Relaxed structures: Hf2GeAs3

One point defect at a time was put into Hf2GeAs3: As vacancy (8-fold site); As vacancy (5-fold site). The perfect cell has 24 atoms. Its lattice was held, and the atoms relaxed.

Hf2GeAs3 (P-4m2), relaxed in r2SCAN (VASP):
{"group": "P-4m2", "cell": {"a": 3.69, "c": 8.173}, "sites": [["As", "1b", 0.5, 0.5, 0], ["As", "2g", 0, 0.5, 0.615], ["Ge", "1a", 0, 0, 0], ["Hf", "2g", 0, 0.5, 0.269]]}

A neutral As vacancy (8-fold site) in Hf2GeAs3 (P-4m2), 24-atom cell, relaxed in r2SCAN (VASP):
{"group": "I-4m2", "cell": {"a": 7.381, "c": 16.346}, "sites": [["As", "2b", 0, 0, 0.5], ["As", "4f", 0, 0.5, 0.0011], ["As", "8i", 0, 0.2473, 0.6901], ["As", "8i", 0, 0.2477, 0.1907], ["Ge", "8g", 0.2293, 0.2293, 0], ["Hf", "8i", 0, 0.2497, 0.3667], ["Hf", "8i", 0, 0.2552, 0.8635]]}

A neutral As vacancy (8-fold site) in Hf2GeAs3 (P-4m2), 24-atom cell, relaxed in PBEsol (GPAW):
{"group": "I-4m2", "cell": {"a": 7.337, "c": 16.239}, "sites": [["As", "2b", 0, 0, 0.5], ["As", "4f", 0, 0.5, 0.0004], ["As", "8i", 0, 0.2472, 0.6909], ["As", "8i", 0, 0.2483, 0.192], ["Ge", "8g", 0.228, 0.228, 0], ["Hf", "8i", 0, 0.25, 0.3676], ["Hf", "8i", 0, 0.2548, 0.8638]]}

A neutral As vacancy (5-fold site) in Hf2GeAs3 (P-4m2), 24-atom cell, relaxed in r2SCAN (VASP):
23
Lattice="0 7.3805 0 -7.3805 0 0 3.6903 3.6903 8.1731" pbc="T T T"
As -5.527 1.845 0.002
As -1.854 1.845 0.002
Ge 0 3.695 0.011
Ge 0 7.375 0.011
Hf -3.69 1.845 2.195
Hf 0 1.845 2.184
Hf -3.69 5.535 2.226
Hf 0 5.535 2.2
As -5.575 3.648 3.169
As -1.806 3.648 3.169
As -5.575 7.423 3.169
As -1.806 7.423 3.169
As 0 5.535 5.02
As -3.69 9.226 5.023
As -3.69 5.535 5.083
Hf -1.922 3.77 5.975
Hf 1.922 3.77 5.975
Hf -1.922 7.301 5.975
Hf 1.922 7.301 5.975
Ge 0 7.406 8.134
As -1.846 9.226 8.127
As 1.846 9.226 8.127
Ge 0 11.045 8.134

A neutral As vacancy (5-fold site) in Hf2GeAs3 (P-4m2), 24-atom cell, relaxed in PBEsol (GPAW):
23
Lattice="0 7.3372 0 -7.3372 0 0 3.6686 3.6686 8.1194" pbc="T T T"
As -5.496 1.834 0.004
As -1.841 1.834 0.004
Ge 0 3.667 0.01
Ge 0 7.338 0.01
Hf -3.669 1.834 2.163
Hf 0 1.834 2.194
Hf -3.669 5.503 2.194
Hf 0 5.503 2.17
As -5.528 3.639 3.149
As -1.809 3.639 3.149
As -5.528 7.366 3.149
As -1.809 7.366 3.149
As -3.669 5.503 5.049
As 0 5.503 4.977
As -3.669 9.171 4.981
Hf -1.889 3.727 5.939
Hf 1.889 3.727 5.939
Hf -1.889 7.279 5.939
Hf 1.889 7.279 5.939
Ge 0 7.361 8.086
As -1.836 9.171 8.081
As 1.836 9.171 8.081
Ge 0 10.982 8.086
